Relaxed structures: C2/c Pd5B2(100) on P63/mmc Ru(10-10)

3 cells of Pd5B2(100) on 7 of Ru(10-10), with [010] along [1-21-3]; the film is strained by +1.7% and −2.8% in the plane and +0.6% along its normal. The learned potential PET-MAD placed the film on the substrate, for up to three pairs of terminations. DFT then relaxed up to 6 Å on each side of the interface, with the rest of the substrate held and the rest of the film rigid, and the same atoms of each slab alone.

The interface (24 B, 60 Pd and 70 Ru atoms), relaxed in r2SCAN+rVV10:
154
Lattice="2.6992 4.2669 0 -13.4958 8.5338 0 0 0 36" pbc="T T F"
Ru -2.698 3.196 6.502
Ru 0.001 3.196 6.502
Ru -10.796 7.463 6.502
Ru -8.096 7.463 6.502
Ru -5.397 7.463 6.502
Ru -2.698 7.463 6.502
Ru -10.796 11.73 6.502
Ru -1.348 1.063 7.164
Ru -6.746 5.33 7.164
Ru -4.047 5.33 7.164
Ru -1.348 5.33 7.164
Ru -12.144 9.597 7.164
Ru -9.445 9.597 7.164
Ru -6.746 9.597 7.164
Ru -4.05 3.199 8.688
Ru -1.35 3.199 8.688
Ru 1.349 3.199 8.688
Ru -9.448 7.466 8.688
Ru -6.749 7.466 8.688
Ru -4.05 7.466 8.688
Ru -9.448 11.732 8.688
Ru 0 1.065 9.457
Ru -8.098 5.332 9.457
Ru -5.399 5.332 9.457
Ru -2.699 5.332 9.457
Ru 0 5.332 9.457
Ru -10.797 9.598 9.457
Ru -8.098 9.598 9.457
Ru -2.7 3.2 11.042
Ru -0.001 3.2 11.042
Ru -10.797 7.466 11.042
Ru -8.098 7.466 11.042
Ru -5.399 7.466 11.042
Ru -2.7 7.466 11.042
Ru -10.797 11.733 11.042
Ru -1.348 1.069 11.792
Ru -6.754 5.332 11.791
Ru -4.054 5.336 11.809
Ru -1.342 5.339 11.805
Ru -12.15 9.592 11.809
Ru -9.446 9.591 11.815
Ru -6.745 9.599 11.811
Ru -4.039 3.216 13.376
Ru -1.337 3.205 13.383
Ru 1.34 3.198 13.378
Ru -9.449 7.435 13.383
Ru -6.737 7.46 13.369
Ru -4.048 7.486 13.383
Ru -9.467 11.717 13.391
Ru -5.397 5.341 14.117
Ru -2.688 5.36 14.104
Ru 0.011 5.36 14.127
Ru -10.806 9.555 14.147
Ru -0.01 1.063 14.151
Ru -8.085 5.329 14.174
Ru -8.106 9.563 14.16
Ru -2.712 7.479 15.648
Ru -10.831 11.703 15.64
Ru -2.673 3.25 15.654
Ru 0.027 3.255 15.66
Ru -10.829 7.376 15.717
Ru -8.055 7.446 15.68
Ru -5.412 7.455 15.692
Ru -4.067 5.322 16.343
Ru -1.28 5.439 16.404
Ru -9.519 9.445 16.422
Ru -12.185 9.509 16.388
Ru -1.359 1.2 16.497
Ru -6.717 5.297 16.544
Ru -6.678 9.647 16.487
B -9.291 7.491 17.522
B -9.552 12.005 17.484
B -2.915 2.349 17.779
B -4.973 4.202 17.834
B 0.113 1.991 17.881
Pd -4.041 7.211 18.106
Pd -6.936 7.586 18.127
B -5.294 8.951 18.17
Pd 0.134 3.991 18.261
Pd -2.616 4.423 18.332
Pd -11.145 10.952 18.271
Pd -8.344 10.569 18.374
Pd -10.119 8.566 19.212
Pd -12.865 8.982 19.243
Pd -5.986 5.261 19.35
Pd -1.554 2.095 19.366
Pd -4.358 2.815 19.392
Pd -8.655 6.085 19.52
Pd -5.253 7.77 20.514
Pd 1.093 2.884 20.589
Pd -0.868 4.763 20.577
Pd -3.528 5.554 20.564
Pd -7.832 8.625 20.556
Pd -9.657 10.803 20.634
B -1.83 6.244 21.748
B -9.571 8.904 21.688
B -5.13 6.004 21.8
B -6.226 9.177 21.821
Pd -0.982 1.05 21.921
B -0.618 3.115 21.88
Pd -2.784 3.183 21.898
Pd -5.506 3.884 21.899
Pd -7.219 6.143 21.944
Pd -11.69 9.011 21.882
B -10.747 12.034 21.891
Pd -9.934 6.829 21.987
Pd 1.065 2.895 23.234
Pd -0.811 4.903 23.235
Pd -3.434 5.739 23.234
Pd -5.309 7.748 23.235
Pd -7.932 8.584 23.234
Pd -9.808 10.592 23.235
Pd -1.458 2.49 24.462
Pd -4.213 3.103 24.465
Pd -5.957 5.334 24.462
Pd -8.712 5.947 24.465
Pd -10.455 8.179 24.462
Pd -13.21 8.792 24.465
B -2.502 4.337 24.716
B 0.865 4.677 24.71
B -7.001 7.182 24.716
B -3.633 7.522 24.71
B -11.5 10.027 24.716
B -8.132 10.366 24.71
Pd 1.009 2.902 25.942
Pd -0.832 4.966 25.941
Pd -3.489 5.747 25.942
Pd -5.33 7.811 25.941
Pd -7.988 8.591 25.942
Pd -9.829 10.656 25.941
Pd -0.956 1.154 26.863
Pd -2.794 3.225 26.862
Pd -5.455 3.998 26.863
Pd -7.293 6.07 26.862
Pd -9.954 6.843 26.863
Pd -11.792 8.915 26.862
B 0.706 1.706 28.224
B -3.792 4.551 28.224
B 0.115 5.749 28.221
B -8.291 7.396 28.224
B -4.383 8.593 28.221
B -8.882 11.438 28.221
Pd -0.249 3.618 28.39
Pd -2.023 5.785 28.39
Pd -4.747 6.462 28.39
Pd -6.522 8.63 28.39
Pd -9.246 9.307 28.39
Pd -11.021 11.475 28.39
Pd -0.94 1.14 29.52
Pd -2.783 3.203 29.52
Pd -5.438 3.984 29.52
Pd -7.282 6.048 29.52
Pd -9.937 6.829 29.52
Pd -11.78 8.892 29.52

The strained slab of C2/c Pd5B2(100) alone (24 B and 60 Pd atoms), relaxed in r2SCAN+rVV10:
84
Lattice="2.6992 4.2669 0 -13.4958 8.5338 0 0 0 25.6" pbc="T T F"
Pd 0.63 4.249 7.096
Pd -2.222 4.719 7.097
Pd -3.87 7.093 7.096
Pd -6.721 7.563 7.097
Pd -8.368 9.938 7.097
Pd -11.22 10.408 7.097
B 0.299 2.277 7.55
B -4.2 5.122 7.549
B -0.581 5.863 7.549
B -8.698 7.966 7.55
B -5.081 8.707 7.549
B -9.579 11.552 7.549
Pd -1.551 2.435 8.403
Pd -4.217 3.199 8.4
Pd -6.05 5.279 8.402
Pd -8.716 6.043 8.402
Pd -10.548 8.124 8.402
Pd -13.214 8.889 8.402
Pd 1.014 2.845 9.532
Pd -0.789 4.974 9.532
Pd -3.485 5.688 9.532
Pd -5.287 7.817 9.532
Pd -7.984 8.533 9.532
Pd -9.786 10.662 9.532
B -0.619 3.128 10.849
B -5.117 5.972 10.85
B -9.616 8.817 10.85
Pd -1.011 1.049 10.933
Pd -2.735 3.304 10.929
Pd -5.51 3.893 10.932
Pd -7.233 6.149 10.93
B -1.745 6.324 10.852
Pd -10.009 6.738 10.933
Pd -11.732 8.993 10.93
B -6.244 9.168 10.851
B -10.742 12.013 10.852
Pd 1.083 2.882 12.223
Pd -0.792 4.891 12.224
Pd -3.415 5.727 12.223
Pd -5.291 7.735 12.224
Pd -7.914 8.571 12.223
Pd -9.79 10.58 12.224
Pd -1.44 2.477 13.451
Pd -4.195 3.09 13.454
Pd -5.938 5.322 13.451
Pd -8.694 5.935 13.454
Pd -10.437 8.166 13.451
Pd -13.192 8.78 13.454
B -2.484 4.325 13.705
B 0.883 4.665 13.699
B -6.983 7.17 13.705
B -3.615 7.509 13.699
B -11.482 10.014 13.705
B -8.114 10.354 13.699
Pd 1.028 2.889 14.931
Pd -0.814 4.954 14.93
Pd -3.471 5.734 14.931
Pd -5.312 7.798 14.93
Pd -7.97 8.579 14.931
Pd -9.811 10.643 14.93
Pd -0.938 1.141 15.852
Pd -2.776 3.213 15.851
Pd -5.437 3.986 15.852
Pd -7.275 6.057 15.851
Pd -9.935 6.83 15.852
Pd -11.773 8.902 15.851
B 0.724 1.694 17.213
B -3.774 4.538 17.213
B 0.133 5.736 17.21
B -8.273 7.383 17.213
B -4.365 8.581 17.21
B -8.864 11.425 17.21
Pd -0.231 3.605 17.379
Pd -2.005 5.773 17.379
Pd -4.729 6.45 17.379
Pd -6.504 8.617 17.379
Pd -9.228 9.295 17.379
Pd -11.002 11.462 17.379
Pd -0.921 1.127 18.51
Pd -2.765 3.191 18.509
Pd -5.42 3.972 18.51
Pd -7.263 6.035 18.509
Pd -9.919 6.816 18.51
Pd -11.762 8.88 18.509

The interface (24 B, 60 Pd and 70 Ru atoms), relaxed in r2SCAN+rVV10:
154
Lattice="2.6992 4.2669 0 -13.4958 8.5338 0 0 0 38.4" pbc="T T F"
Ru -2.698 3.196 7.579
Ru 0.001 3.196 7.579
Ru -10.796 7.463 7.579
Ru -8.096 7.463 7.579
Ru -5.397 7.463 7.579
Ru -2.698 7.463 7.579
Ru -10.796 11.73 7.579
Ru -1.348 1.063 8.241
Ru -6.746 5.33 8.241
Ru -4.047 5.33 8.241
Ru -1.348 5.33 8.241
Ru -12.144 9.597 8.241
Ru -9.445 9.597 8.241
Ru -6.746 9.597 8.241
Ru -4.05 3.199 9.764
Ru -1.35 3.199 9.764
Ru 1.349 3.199 9.764
Ru -9.448 7.466 9.764
Ru -6.749 7.466 9.764
Ru -4.05 7.466 9.764
Ru -9.448 11.732 9.764
Ru 0 1.065 10.534
Ru -8.098 5.332 10.534
Ru -5.399 5.332 10.534
Ru -2.699 5.332 10.534
Ru 0 5.332 10.534
Ru -10.797 9.598 10.534
Ru -8.098 9.598 10.534
Ru -2.7 3.2 12.118
Ru -0.001 3.2 12.118
Ru -10.797 7.466 12.118
Ru -8.098 7.466 12.118
Ru -5.399 7.466 12.118
Ru -2.7 7.466 12.118
Ru -10.797 11.733 12.118
Ru -1.349 1.067 12.888
Ru -6.745 5.334 12.876
Ru -4.048 5.333 12.88
Ru -1.353 5.336 12.887
Ru -12.148 9.603 12.883
Ru -9.453 9.599 12.878
Ru -6.753 9.597 12.865
Ru -9.459 7.459 14.444
Ru -6.753 7.469 14.436
Ru -4.05 7.478 14.448
Ru -4.041 3.219 14.472
Ru -1.349 3.207 14.469
Ru 1.349 3.199 14.48
Ru -9.452 11.729 14.462
Ru 0.02 1.072 15.232
Ru -8.101 5.335 15.194
Ru -0.021 5.35 15.218
Ru -5.4 5.354 15.222
Ru -10.79 9.594 15.228
Ru -8.103 9.576 15.207
Ru -2.701 5.357 15.256
Ru -0.026 3.209 16.747
Ru -10.811 7.415 16.708
Ru -8.12 7.447 16.699
Ru -5.391 7.504 16.716
Ru -2.709 7.512 16.747
Ru -2.724 3.24 16.79
Ru -10.761 11.721 16.752
Ru -1.381 1.026 17.435
Ru -6.735 5.418 17.471
Ru -4.071 5.422 17.55
Ru -1.352 5.407 17.507
Ru -9.44 9.521 17.514
Ru -6.781 9.552 17.493
Ru -12.09 9.604 17.555
B 0.004 1.96 18.807
Pd -4.292 7.763 19.132
Pd -4.291 3.323 19.168
Pd -8.296 6.723 19.261
Pd -8.434 11.225 19.278
Pd -0.103 4.018 19.374
Pd -10.763 12.54 19.403
Pd -1.921 2.2 19.7
Pd -6.849 8.697 20.041
Pd -5.617 5.755 20.142
Pd -2.566 5.226 20.172
Pd -9.748 8.997 20.207
Pd -12.117 10.517 20.402
B -10.01 10.986 20.801
B -4.353 4.409 20.998
B -0.646 5.215 21.022
B -5.29 7.805 20.969
B -8.955 7.271 21.106
Pd 1.209 4.595 21.784
Pd -7.749 5.642 21.82
Pd -3.351 7.527 21.763
Pd -3.247 2.859 21.888
Pd -12.204 8.402 21.893
Pd -7.899 10.446 21.852
Pd -1.619 4.838 22.922
Pd -4.521 5.293 22.944
Pd -6.169 7.645 22.913
Pd -10.699 10.491 22.92
Pd -0.051 2.4 22.956
Pd -9.003 8.132 22.998
B -1.967 2.833 23.591
B 1.615 3.588 23.566
B -6.521 5.65 23.566
B -2.839 6.46 23.566
B -11.008 8.492 23.591
B -7.328 9.326 23.553
Pd -3.851 2.97 24.568
Pd 0.705 5.206 24.569
Pd -8.35 5.815 24.568
Pd -3.793 8.05 24.569
Pd -12.848 8.66 24.568
Pd -8.292 10.895 24.569
Pd 1.36 2.665 25.521
Pd -1.283 3.476 25.519
Pd -3.139 5.509 25.521
Pd -5.781 6.32 25.519
Pd -7.638 8.354 25.521
Pd -10.28 9.165 25.519
B -3.005 3.73 26.695
B 0.387 4.112 26.693
B -7.504 6.574 26.695
B -4.111 6.956 26.693
B -12.002 9.419 26.695
B -8.61 9.801 26.693
Pd -0.599 1.018 27.08
Pd -5.097 3.863 27.08
Pd -0.633 5.945 27.084
Pd -9.596 6.707 27.08
Pd -5.131 8.79 27.084
Pd -9.63 11.634 27.084
Pd 1.29 2.683 28.192
Pd -1.328 3.522 28.192
Pd -3.209 5.527 28.192
Pd -5.827 6.367 28.192
Pd -7.708 8.372 28.192
Pd -10.325 9.212 28.192
B -0.317 2.118 29.602
Pd -3.849 3.056 29.606
B -4.815 4.963 29.602
B -1.505 5.215 29.602
Pd 0.632 5.159 29.598
Pd -8.347 5.901 29.606
B -9.314 7.807 29.602
Pd -3.866 8.004 29.598
B -6.004 8.06 29.602
Pd -12.846 8.746 29.606
Pd -8.365 10.848 29.598
B -10.503 10.904 29.602
Pd 1.339 2.708 30.844
Pd -1.331 3.465 30.846
Pd -3.16 5.553 30.844
Pd -5.829 6.31 30.846
Pd -7.659 8.398 30.844
Pd -10.328 9.154 30.846

The strained slab of C2/c Pd5B2(100) alone (24 B and 60 Pd atoms), relaxed in r2SCAN+rVV10:
84
Lattice="2.6992 4.2669 0 -13.4958 8.5338 0 0 0 25.6" pbc="T T F"
Pd -3.739 2.947 6.995
Pd 0.797 5.139 6.995
Pd -8.238 5.791 6.995
Pd -3.702 7.984 6.995
Pd -12.736 8.636 6.995
Pd -8.2 10.828 6.995
B -0.253 1.493 8.21
B -4.751 4.338 8.21
B -0.894 5.459 8.212
B -9.25 7.183 8.21
B -5.392 8.303 8.212
B -9.891 11.148 8.212
Pd 1.472 2.71 8.312
Pd -1.254 3.378 8.311
Pd -3.026 5.555 8.312
Pd -5.752 6.223 8.311
Pd -7.525 8.399 8.312
Pd -10.251 9.068 8.311
Pd -3.784 2.92 9.643
Pd 0.803 5.194 9.644
Pd -8.283 5.764 9.643
Pd -3.695 8.038 9.644
Pd -12.782 8.609 9.643
Pd -8.194 10.883 9.643
Pd 0.018 2.558 10.798
Pd -1.739 4.759 10.796
Pd -4.481 5.402 10.798
Pd -6.238 7.603 10.796
Pd -8.979 8.247 10.798
Pd -10.737 10.448 10.796
B -2.097 2.703 11.101
B 1.722 3.764 11.102
B -6.596 5.547 11.101
B -2.777 6.609 11.102
B -11.095 8.392 11.101
B -7.275 9.453 11.102
Pd -3.802 2.958 12.326
Pd 0.755 5.193 12.326
Pd -8.3 5.802 12.326
Pd -3.744 8.037 12.326
Pd -12.799 8.647 12.326
Pd -8.242 10.882 12.326
Pd 1.409 2.652 13.279
Pd -1.233 3.463 13.277
Pd -3.09 5.497 13.279
Pd -5.732 6.308 13.277
Pd -7.588 8.341 13.279
Pd -10.231 9.152 13.277
B -2.956 3.717 14.453
B 0.437 4.099 14.451
B -7.454 6.562 14.453
B -4.062 6.943 14.451
B -11.953 9.406 14.453
B -8.561 9.788 14.451
Pd -0.55 1.005 14.838
Pd -5.048 3.85 14.838
Pd -0.584 5.932 14.841
Pd -9.547 6.694 14.838
Pd -5.082 8.777 14.841
Pd -9.581 11.621 14.841
Pd 1.339 2.67 15.95
Pd -3.16 5.515 15.95
Pd -7.658 8.359 15.95
Pd -1.279 3.51 15.95
Pd -5.778 6.354 15.95
Pd -10.276 9.199 15.95
B -0.268 2.105 17.36
Pd -3.799 3.044 17.364
B -4.766 4.95 17.36
Pd 0.681 5.146 17.356
B -1.456 5.202 17.36
Pd -8.298 5.888 17.364
B -9.265 7.795 17.36
B -5.955 8.047 17.36
Pd -3.817 7.991 17.356
Pd -12.796 8.733 17.364
Pd -8.316 10.836 17.356
B -10.453 10.892 17.36
Pd 1.388 2.696 18.602
Pd -1.281 3.452 18.604
Pd -3.111 5.54 18.602
Pd -5.78 6.297 18.604
Pd -7.609 8.385 18.602
Pd -10.279 9.142 18.604

The interface (24 B, 60 Pd and 70 Ru atoms), relaxed in r2SCAN+rVV10:
154
Lattice="2.6992 4.2669 0 -13.4958 8.5338 0 0 0 38.4" pbc="T T F"
Ru -2.698 3.196 7.684
Ru 0.001 3.196 7.684
Ru -10.796 7.463 7.684
Ru -8.096 7.463 7.684
Ru -5.397 7.463 7.684
Ru -2.698 7.463 7.684
Ru -10.796 11.73 7.684
Ru -1.348 1.063 8.346
Ru -6.746 5.33 8.346
Ru -4.047 5.33 8.346
Ru -1.348 5.33 8.346
Ru -12.144 9.597 8.346
Ru -9.445 9.597 8.346
Ru -6.746 9.597 8.346
Ru -4.05 3.199 9.87
Ru -1.35 3.199 9.87
Ru 1.349 3.199 9.87
Ru -9.448 7.466 9.87
Ru -6.749 7.466 9.87
Ru -4.05 7.466 9.87
Ru -9.448 11.732 9.87
Ru 0 1.065 10.639
Ru -8.098 5.332 10.639
Ru -5.399 5.332 10.639
Ru -2.699 5.332 10.639
Ru 0 5.332 10.639
Ru -10.797 9.598 10.639
Ru -8.098 9.598 10.639
Ru -2.7 3.2 12.224
Ru -0.001 3.2 12.224
Ru -10.797 7.466 12.224
Ru -8.098 7.466 12.224
Ru -5.399 7.466 12.224
Ru -2.7 7.466 12.224
Ru -10.797 11.733 12.224
Ru -1.349 1.065 12.993
Ru -6.746 5.328 12.983
Ru -4.045 5.326 12.986
Ru -1.347 5.329 12.988
Ru -12.147 9.597 12.986
Ru -9.445 9.601 12.984
Ru -6.741 9.596 12.977
Ru -4.039 3.186 14.562
Ru -1.345 3.2 14.572
Ru 1.357 3.198 14.563
Ru -9.426 7.461 14.552
Ru -6.731 7.454 14.561
Ru -4.041 7.452 14.559
Ru -9.429 11.727 14.563
Ru 0.005 1.06 15.332
Ru -8.078 5.321 15.341
Ru -5.385 5.306 15.329
Ru -2.698 5.322 15.346
Ru -10.786 9.599 15.326
Ru -8.058 9.593 15.305
Ru 0.012 5.337 15.361
Ru 0.014 3.202 16.849
Ru -10.765 7.443 16.824
Ru -5.383 7.434 16.813
Ru -2.704 7.449 16.837
Ru -8.077 7.451 16.843
Ru -10.793 11.729 16.844
Ru -2.662 3.215 16.868
Ru -9.382 9.591 17.528
Ru -1.336 1.071 17.637
Ru -6.739 5.298 17.617
Ru -4.069 5.269 17.628
Ru -1.342 5.398 17.641
Ru -12.151 9.556 17.598
Ru -6.728 9.571 17.628
Pd 1.421 3.163 19.247
Pd -1.271 3.317 19.211
Pd -9.292 11.595 19.239
Pd -3.003 6.851 19.42
Pd -5.68 7.029 19.37
Pd -8.108 8.128 19.464
Pd -10.579 9.421 19.785
Pd -3.764 4.132 20.181
Pd -7.143 4.959 20.221
Pd -9.727 6.241 20.17
Pd 0.167 0.919 20.308
Pd 0.063 5.567 20.269
B -5.159 5.506 20.833
B -6.407 8.612 20.81
B -1.73 6.231 20.905
B -10.688 11.532 20.896
B -0.846 2.531 21.065
B -9.719 8.142 21.094
Pd 1 3.239 21.987
Pd -1.621 4.187 21.993
Pd -3.488 6.177 22.04
Pd -6.086 6.964 22.06
Pd -8.051 8.815 22.143
Pd -10.525 9.856 22.291
Pd -5.521 4.422 22.837
Pd -12.65 8.195 22.831
Pd -1.082 1.578 22.927
Pd -3.63 2.469 22.87
Pd -8.161 5.27 22.878
Pd -10.149 7.167 22.919
B 1.871 4.001 24.095
B -6.451 5.785 24.13
B -2.62 6.894 24.146
B -1.946 2.992 24.224
B -10.959 8.657 24.226
B -7.111 9.668 24.187
Pd -0.23 4.186 24.452
Pd -2.984 4.815 24.47
Pd -4.724 7.005 24.491
Pd -7.457 7.618 24.536
Pd -11.998 10.511 24.524
Pd -9.205 9.828 24.593
Pd -1.013 1.526 25.631
Pd -3.636 2.362 25.631
Pd -5.511 4.37 25.631
Pd -8.135 5.207 25.631
Pd -10.01 7.215 25.631
Pd -12.633 8.051 25.631
Pd 1.063 3.362 26.898
Pd -1.703 3.963 26.899
Pd -3.435 6.206 26.898
Pd -6.202 6.808 26.899
Pd -7.934 9.051 26.898
Pd -10.7 9.653 26.899
B 0.679 1.277 27.018
B -3.82 4.121 27.018
B 0.01 5.206 27.01
B -8.318 6.966 27.018
B -4.488 8.051 27.01
B -8.987 10.896 27.01
Pd -0.957 1.556 28.31
Pd -5.456 4.401 28.31
Pd -0.946 6.554 28.312
Pd -9.955 7.245 28.31
Pd -5.444 9.399 28.312
Pd -9.943 12.243 28.312
Pd -0.231 4.066 29.441
Pd -2.905 4.818 29.441
Pd -4.73 6.911 29.441
Pd -7.404 7.662 29.441
Pd -9.228 9.755 29.441
Pd -11.902 10.507 29.441
B -0.247 2.129 30.295
B -4.746 4.973 30.295
B -1.162 5.661 30.294
B -9.244 7.818 30.295
B -5.66 8.505 30.294
B -10.159 11.35 30.294
Pd -2.212 2.535 30.767
Pd 2.125 4.416 30.766
Pd -6.711 5.38 30.767
Pd -2.374 7.261 30.766
Pd -11.21 8.225 30.767
Pd -6.873 10.106 30.766

The strained slab of C2/c Pd5B2(100) alone (24 B and 60 Pd atoms), relaxed in r2SCAN+rVV10:
84
Lattice="2.6992 4.2669 0 -13.4958 8.5338 0 0 0 25.6" pbc="T T F"
Pd 1.19 3.086 7.087
Pd -1.444 3.899 7.086
Pd -3.31 5.929 7.087
Pd -5.944 6.742 7.087
Pd -7.808 8.774 7.087
Pd -10.442 9.588 7.086
Pd -3.959 3.461 8.22
Pd 0.508 5.545 8.22
Pd -8.458 6.305 8.219
Pd -3.991 8.388 8.22
Pd -12.956 9.151 8.22
Pd -8.49 11.233 8.22
B -0.459 2.526 8.378
B -4.958 5.37 8.379
B -1.646 5.627 8.378
B -9.456 8.214 8.378
B -6.145 8.471 8.378
B -10.643 11.317 8.379
Pd 1.222 3.074 9.753
Pd -1.421 3.874 9.753
Pd -3.277 5.919 9.753
Pd -5.92 6.719 9.753
Pd -7.776 8.763 9.753
Pd -10.418 9.563 9.752
Pd -0.755 1.343 10.648
Pd -5.253 4.188 10.648
Pd -0.704 6.402 10.648
Pd -9.752 7.032 10.648
Pd -5.202 9.246 10.648
Pd -9.701 12.091 10.648
B 2.078 3.835 11.85
B -2.42 6.68 11.849
B -6.919 9.524 11.849
B -1.741 2.774 11.851
B -6.24 5.618 11.851
B -10.739 8.463 11.85
Pd -0.029 3.986 12.187
Pd -2.781 4.613 12.187
Pd -4.528 6.831 12.187
Pd -7.28 7.458 12.187
Pd -9.027 9.675 12.187
Pd -11.778 10.303 12.187
Pd -0.824 1.357 13.355
Pd -3.447 2.193 13.354
Pd -5.322 4.201 13.355
Pd -7.946 5.037 13.354
Pd -9.821 7.046 13.355
Pd -12.444 7.882 13.354
Pd 1.252 3.192 14.621
Pd -1.514 3.794 14.623
Pd -3.246 6.037 14.621
Pd -6.013 6.639 14.623
Pd -7.745 8.882 14.621
Pd -10.511 9.483 14.623
B -3.631 3.952 14.741
B 0.199 5.037 14.734
B -8.129 6.797 14.741
B -4.299 7.882 14.734
B -12.628 9.641 14.741
B -8.798 10.726 14.734
Pd -0.768 1.387 16.034
Pd -5.267 4.232 16.034
Pd -0.757 6.385 16.035
Pd -9.766 7.076 16.034
Pd -5.255 9.23 16.035
Pd -9.754 12.074 16.035
Pd -0.042 3.897 17.165
Pd -2.716 4.649 17.164
Pd -4.541 6.742 17.165
Pd -7.215 7.493 17.164
Pd -9.039 9.586 17.165
Pd -11.713 10.338 17.164
B -0.058 1.96 18.018
B -4.557 4.804 18.018
B -0.973 5.492 18.018
B -9.055 7.649 18.018
B -5.471 8.336 18.018
B -9.97 11.181 18.018
Pd -2.023 2.366 18.491
Pd 2.314 4.247 18.49
Pd -6.522 5.211 18.491
Pd -2.185 7.092 18.49
Pd -11.021 8.055 18.491
Pd -6.684 9.937 18.49
